Relaxed structures: P-6m2 MoP(10-10) on Pnma NiSi(001)

10 cells of MoP(10-10) on 6 of NiSi(001), with [1-21-9] along [010]; the film is strained by +0.4% and −1.0% in the plane and +0.2% along its normal. The learned potential PET-MAD placed the film on the substrate, for up to three pairs of terminations. DFT then relaxed up to 6 Å on each side of the interface, with the rest of the substrate held and the rest of the film rigid, and the same atoms of each slab alone.

The interface (50 Mo, 60 Ni, 50 P and 60 Si atoms), relaxed in r2SCAN+rVV10:
220
Lattice="9.9855 0 0 0 10.218 0 0 0 40.32" pbc="T T F"
Si 2.498 0.936 7.038
Si 5.826 0.936 7.038
Si 9.155 0.936 7.038
Si 2.498 6.045 7.038
Si 5.826 6.045 7.038
Si 9.155 6.045 7.038
Ni 0.832 2.421 7.454
Ni 4.16 2.421 7.454
Ni 7.489 2.421 7.454
Ni 0.832 7.53 7.454
Ni 4.16 7.53 7.454
Ni 7.489 7.53 7.454
Ni 0.833 5.022 8.117
Ni 4.161 5.022 8.117
Ni 7.49 5.022 8.117
Ni 0.833 10.131 8.117
Ni 4.161 10.131 8.117
Ni 7.49 10.131 8.117
Si 2.496 3.463 8.592
Si 5.825 3.463 8.592
Si 9.153 3.463 8.592
Si 2.496 8.572 8.592
Si 5.825 8.572 8.592
Si 9.153 8.572 8.592
Si 0.832 1.612 9.609
Si 4.161 1.612 9.609
Si 7.489 1.612 9.609
Si 0.832 6.721 9.609
Si 4.161 6.721 9.609
Si 7.489 6.721 9.609
Ni 2.496 0.024 10.164
Ni 5.825 0.024 10.164
Ni 9.153 0.024 10.164
Ni 2.496 5.133 10.164
Ni 5.825 5.133 10.164
Ni 9.153 5.133 10.164
Ni 2.496 2.599 10.825
Ni 5.825 2.599 10.825
Ni 9.153 2.599 10.825
Ni 2.496 7.708 10.825
Ni 5.825 7.708 10.825
Ni 9.153 7.708 10.825
Si 0.833 4.193 11.421
Si 4.161 4.193 11.421
Si 7.49 4.193 11.421
Si 0.833 9.302 11.421
Si 4.161 9.302 11.421
Si 7.49 9.302 11.421
Si 2.496 0.914 12.336
Si 5.825 0.914 12.336
Si 9.153 0.914 12.336
Si 2.496 6.023 12.336
Si 5.825 6.023 12.336
Si 9.153 6.023 12.336
Ni 0.832 2.513 12.925
Ni 4.161 2.513 12.925
Ni 7.489 2.513 12.925
Ni 0.832 7.622 12.925
Ni 4.161 7.622 12.925
Ni 7.489 7.622 12.925
Ni 0.832 5.068 13.607
Ni 4.161 5.068 13.607
Ni 7.489 5.068 13.607
Ni 0.832 10.177 13.607
Ni 4.161 10.177 13.607
Ni 7.489 10.177 13.607
Si 2.496 3.469 14.196
Si 5.825 3.469 14.196
Si 9.153 3.469 14.196
Si 2.496 8.578 14.196
Si 5.825 8.578 14.196
Si 9.153 8.578 14.196
Si 0.789 1.637 15.138
Si 7.501 1.645 15.087
Si 4.193 1.651 15.139
Si 0.82 6.744 15.117
Si 4.169 6.74 15.112
Si 7.505 6.756 15.157
Ni 5.845 0.05 15.696
Ni 2.499 0.065 15.717
Ni 2.496 5.14 15.661
Ni 9.109 0.028 15.761
Ni 5.881 5.133 15.785
Ni 9.146 5.128 15.787
Ni 2.481 2.56 16.334
Ni 2.491 7.741 16.301
Ni 5.926 2.617 16.377
Ni 9.078 2.569 16.415
Ni 5.787 7.659 16.37
Ni 9.201 7.677 16.395
Si 4.166 4.154 16.932
Si 4.173 9.354 16.947
Si 0.84 4.104 16.969
Si 7.437 9.226 16.979
Si 0.842 9.38 16.983
Si 7.532 4.24 17.131
Si 2.525 6.022 17.77
Si 5.939 0.982 17.936
Si 8.962 0.838 18.02
Si 2.522 0.985 17.987
Si 5.671 6.043 18.085
Si 9.349 6.074 18.114
Ni 4.265 2.469 18.35
Ni 7.47 7.505 18.375
Ni 1.028 7.665 18.357
Ni 3.967 7.668 18.358
Ni 0.646 2.423 18.498
Ni 7.633 2.601 18.737
Ni 1.217 4.864 19.115
Ni 3.865 4.898 19.138
Ni 4.283 10.162 19.142
Ni 0.78 0.022 19.205
Ni 7.559 5.163 19.249
Ni 7.219 9.899 19.227
Si 9.173 8.558 19.356
Si 5.812 3.713 19.596
Si 2.514 3.026 19.714
Si 5.704 8.169 19.706
Si 2.498 8.851 19.676
Si 9.338 3.77 19.831
P 0.544 1.495 21.13
P 7.523 2.493 21.241
P 3.67 0.51 21.287
P 1.47 4.644 21.329
P 8.506 5.599 21.338
P 4.539 3.612 21.449
P 6.591 9.704 21.425
P 5.528 6.692 21.456
P 2.549 7.644 21.517
P 9.515 8.632 21.549
Mo 2.518 2.531 22.269
Mo 1.566 9.754 22.34
Mo 8.536 0.536 22.387
Mo 5.546 1.543 22.432
Mo 9.497 3.528 22.363
Mo 6.562 4.604 22.38
Mo 3.56 5.625 22.405
Mo 0.517 6.6 22.446
Mo 7.53 7.643 22.529
Mo 4.58 8.711 22.481
P 0.062 0.015 24.219
P 7.061 1.021 24.246
P 4.033 2.046 24.223
P 1.056 3.046 24.191
P 8.026 4.077 24.229
P 5.033 5.115 24.249
P 3.023 9.223 24.244
P 2.045 6.123 24.271
P 9.049 7.13 24.303
P 6.044 8.185 24.311
Mo 5.041 0.017 25.179
Mo 2.046 1.03 25.165
Mo 9.044 2.044 25.17
Mo 6.037 3.067 25.171
Mo 3.039 4.076 25.167
Mo 0.046 5.079 25.179
Mo 7.037 6.121 25.192
Mo 4.04 7.161 25.186
Mo 1.054 8.183 25.18
Mo 8.048 9.198 25.192
P 3.544 0.511 27.044
P 0.549 1.532 27.044
P 7.539 2.554 27.044
P 4.543 3.576 27.044
P 1.547 4.598 27.044
P 8.537 5.62 27.044
P 5.542 6.641 27.044
P 2.546 7.663 27.044
P 9.536 8.685 27.044
P 6.54 9.707 27.044
Mo 8.537 0.511 27.979
Mo 5.542 1.532 27.979
Mo 2.546 2.554 27.979
Mo 9.536 3.576 27.979
Mo 6.54 4.598 27.979
Mo 3.544 5.62 27.979
Mo 0.549 6.641 27.979
Mo 7.539 7.663 27.979
Mo 4.543 8.685 27.979
Mo 1.547 9.707 27.979
P 0.047 0 29.847
P 7.037 1.022 29.847
P 4.041 2.044 29.847
P 1.046 3.066 29.847
P 8.036 4.087 29.847
P 5.04 5.109 29.847
P 2.044 6.131 29.847
P 9.034 7.153 29.847
P 6.038 8.175 29.847
P 3.043 9.196 29.847
Mo 2.045 1.02 30.776
Mo 9.035 2.042 30.776
Mo 6.039 3.064 30.776
Mo 3.044 4.086 30.776
Mo 0.048 5.108 30.776
Mo 7.038 6.13 30.776
Mo 4.042 7.151 30.776
Mo 1.046 8.173 30.776
Mo 8.036 9.195 30.776
Mo 5.041 10.217 30.776
P 3.544 0.51 32.68
P 0.548 1.532 32.68
P 7.538 2.554 32.68
P 4.542 3.575 32.68
P 1.547 4.597 32.68
P 8.537 5.619 32.68
P 5.541 6.641 32.68
P 2.545 7.663 32.68
P 9.535 8.684 32.68
P 6.539 9.706 32.68
Mo 8.537 0.511 33.393
Mo 5.542 1.532 33.393
Mo 2.546 2.554 33.393
Mo 9.536 3.576 33.393
Mo 6.54 4.598 33.393
Mo 3.544 5.62 33.393
Mo 0.549 6.641 33.393
Mo 7.539 7.663 33.393
Mo 4.543 8.685 33.393
Mo 1.547 9.707 33.393

The strained slab of P-6m2 MoP(10-10) alone (50 Mo and 50 P atoms), relaxed in r2SCAN+rVV10:
100
Lattice="9.9855 0 0 0 10.218 0 0 0 25.6" pbc="T T F"
P 3.56 0.534 6.761
P 0.564 1.556 6.761
P 7.554 2.578 6.761
P 4.559 3.6 6.761
P 1.563 4.621 6.761
P 8.553 5.643 6.761
P 5.557 6.665 6.761
P 2.561 7.687 6.761
P 9.551 8.709 6.761
P 6.556 9.73 6.761
Mo 8.553 0.534 7.804
Mo 5.558 1.556 7.804
Mo 2.562 2.577 7.804
Mo 9.552 3.599 7.804
Mo 6.556 4.621 7.804
Mo 3.561 5.643 7.804
Mo 0.565 6.665 7.804
Mo 7.555 7.686 7.804
Mo 4.559 8.708 7.804
Mo 1.563 9.73 7.804
P 0.065 0.023 9.629
P 7.055 1.045 9.629
P 4.06 2.067 9.629
P 1.064 3.088 9.629
P 8.054 4.11 9.629
P 5.058 5.132 9.629
P 2.062 6.154 9.629
P 9.052 7.176 9.629
P 6.057 8.197 9.629
P 3.061 9.219 9.629
Mo 5.058 0.023 10.559
Mo 2.062 1.045 10.559
Mo 9.052 2.067 10.559
Mo 6.057 3.088 10.559
Mo 3.061 4.11 10.559
Mo 0.065 5.132 10.559
Mo 7.055 6.154 10.559
Mo 4.06 7.176 10.559
Mo 1.064 8.197 10.559
Mo 8.054 9.219 10.559
P 3.56 0.534 12.426
P 0.565 1.556 12.426
P 7.555 2.578 12.426
P 4.559 3.599 12.426
P 1.563 4.621 12.426
P 8.553 5.643 12.426
P 5.558 6.665 12.426
P 2.562 7.687 12.426
P 9.552 8.708 12.426
P 6.556 9.73 12.426
Mo 8.553 0.534 13.361
Mo 5.558 1.556 13.361
Mo 2.562 2.578 13.361
Mo 9.552 3.599 13.361
Mo 6.556 4.621 13.361
Mo 3.56 5.643 13.361
Mo 0.565 6.665 13.361
Mo 7.555 7.687 13.361
Mo 4.559 8.708 13.361
Mo 1.563 9.73 13.361
P 0.063 0.023 15.229
P 7.053 1.045 15.229
P 4.057 2.067 15.229
P 1.062 3.089 15.229
P 8.052 4.111 15.229
P 5.056 5.133 15.229
P 2.06 6.154 15.229
P 9.05 7.176 15.229
P 6.054 8.198 15.229
P 3.059 9.22 15.229
Mo 5.057 0.022 16.158
Mo 2.061 1.044 16.158
Mo 9.051 2.066 16.158
Mo 6.055 3.087 16.158
Mo 3.06 4.109 16.158
Mo 0.064 5.131 16.158
Mo 7.054 6.153 16.158
Mo 4.058 7.175 16.158
Mo 1.062 8.196 16.158
Mo 8.052 9.218 16.158
P 3.56 0.533 18.061
P 0.564 1.555 18.061
P 7.554 2.577 18.061
P 4.558 3.599 18.061
P 1.563 4.621 18.061
P 8.553 5.642 18.061
P 5.557 6.664 18.061
P 2.561 7.686 18.061
P 9.551 8.708 18.061
P 6.555 9.729 18.061
Mo 8.553 0.534 18.775
Mo 5.558 1.556 18.775
Mo 2.562 2.578 18.775
Mo 9.552 3.599 18.775
Mo 6.556 4.621 18.775
Mo 3.561 5.643 18.775
Mo 0.565 6.665 18.775
Mo 7.555 7.687 18.775
Mo 4.559 8.708 18.775
Mo 1.563 9.73 18.775
